Relaxed structures: P63/mmc C(0001) on P63/mmc LiO(0001)

7 cells of C(0001) on 4 of LiO(0001), with [1-540] along [11-20]; the film is strained by −4.6% and −4.6% in the plane and −2.3% along its normal. The learned potential PET-MAD placed the film on the substrate, for up to three pairs of terminations. DFT then relaxed up to 6 Å on each side of the interface, with the rest of the substrate held and the rest of the film rigid, and the same atoms of each slab alone.

The interface (C56Li40O40), relaxed in r2SCAN+rVV10:
136
Lattice="-6.2009 0 0 3.1004 -5.3701 0 0 0 44.8" pbc="T T F"
Li 1.52 -2.706 7.103
Li -0.031 -0.021 7.103
O -3.142 -3.608 7.678
O -4.692 -0.923 7.678
O 0.068 -3.545 7.833
O -1.482 -0.86 7.833
Li -1.456 -4.419 8.364
Li -3.006 -1.733 8.364
Li 1.468 -4.525 8.585
Li -0.083 -1.84 8.585
O -3.126 -3.594 9.204
O -4.676 -0.909 9.204
O 0.017 -3.571 9.359
O -1.533 -0.886 9.359
Li -3.091 -5.366 10.377
Li -4.641 -2.681 10.377
Li -1.563 -2.692 10.393
Li -3.114 -0.007 10.393
O -1.55 -4.475 11.498
O 1.55 -4.475 11.498
O -3.101 -1.79 11.498
O 0 -1.79 11.498
Li -3.101 -3.58 12.267
Li 0 -3.58 12.267
Li -4.651 -0.895 12.267
Li -1.55 -0.895 12.267
O -1.55 -4.475 13.037
O 1.55 -4.475 13.037
O -3.101 -1.79 13.037
O 0 -1.79 13.037
Li -1.55 -2.685 14.158
Li 1.55 -2.685 14.158
Li -3.1 0 14.158
Li 0 0 14.158
O -3.101 -3.58 15.279
O 0 -3.58 15.279
O -4.651 -0.895 15.279
O -1.55 -0.895 15.279
Li -1.55 -4.475 16.048
Li 1.55 -4.475 16.048
Li -3.101 -1.79 16.048
Li 0 -1.79 16.048
O -3.101 -3.58 16.818
O 0 -3.58 16.818
O -4.651 -0.895 16.818
O -1.55 -0.895 16.818
Li -1.55 -2.685 17.939
Li 1.55 -2.685 17.939
Li -3.1 0 17.939
Li 0 0 17.939
O -1.55 -4.475 19.06
O 1.55 -4.475 19.06
O -3.101 -1.79 19.06
O 0 -1.79 19.06
Li -3.101 -3.58 19.83
Li 0 -3.58 19.83
Li -4.651 -0.895 19.83
Li -1.55 -0.895 19.83
O -1.55 -4.475 20.586
O 1.548 -4.476 20.59
O -3.1 -1.79 20.586
O -0.002 -1.791 20.59
Li 0.012 -5.365 21.733
Li -1.54 -2.678 21.733
Li 1.532 -2.695 21.714
Li -0.018 -0.01 21.713
O -3.088 -3.573 22.781
O -4.637 -0.886 22.78
O -0.018 -3.591 22.907
O -1.566 -0.906 22.894
Li -1.628 -4.52 23.54
Li -3.178 -1.835 23.543
Li 1.648 -4.417 23.748
Li 0.097 -1.733 23.745
O -3.032 -3.542 24.306
O -4.584 -0.857 24.305
O -0.035 -3.599 24.43
O -1.592 -0.915 24.415
Li -1.569 -2.692 25.059
Li -3.121 -0.012 25.055
C 2.737 -5.288 27.366
C 1.408 -5.031 27.387
C -1.251 -4.516 27.399
C -2.582 -4.266 27.378
C 0.969 -3.752 27.388
C -0.36 -3.497 27.41
C -3.023 -2.986 27.381
C -4.352 -2.727 27.369
C -0.806 -2.219 27.398
C -2.136 -1.964 27.4
C -4.796 -1.452 27.368
C 0.078 -1.194 27.371
C -2.58 -0.683 27.401
C -3.911 -0.428 27.39
C 1.482 -5.026 30.673
C 0.153 -4.768 30.675
C -2.503 -4.258 30.673
C -3.834 -4.004 30.673
C -0.291 -3.49 30.675
C -1.621 -3.233 30.674
C -4.275 -2.725 30.672
C 0.596 -2.469 30.674
C -2.063 -1.955 30.674
C -3.394 -1.7 30.673
C 0.153 -1.191 30.672
C -1.176 -0.934 30.673
C -3.833 -0.42 30.673
C -5.164 -0.168 30.673
C 2.726 -5.32 33.967
C 1.398 -5.064 33.966
C -1.26 -4.553 33.967
C -2.589 -4.297 33.966
C 0.954 -3.786 33.967
C -0.374 -3.53 33.966
C -3.032 -3.019 33.967
C -4.36 -2.763 33.966
C -0.817 -2.251 33.967
C -2.146 -1.996 33.966
C -4.804 -1.484 33.967
C 0.069 -1.228 33.966
C -2.589 -0.717 33.967
C -3.917 -0.461 33.966
C 1.369 -5.082 37.598
C 0.04 -4.826 37.596
C -2.617 -4.314 37.598
C 2.255 -4.059 37.596
C -0.403 -3.547 37.598
C -1.732 -3.291 37.596
C -4.389 -2.78 37.598
C 0.483 -2.524 37.596
C -2.175 -2.013 37.598
C -3.503 -1.757 37.596
C 0.04 -1.246 37.598
C -1.289 -0.99 37.596
C -3.946 -0.478 37.598
C -5.275 -0.223 37.596
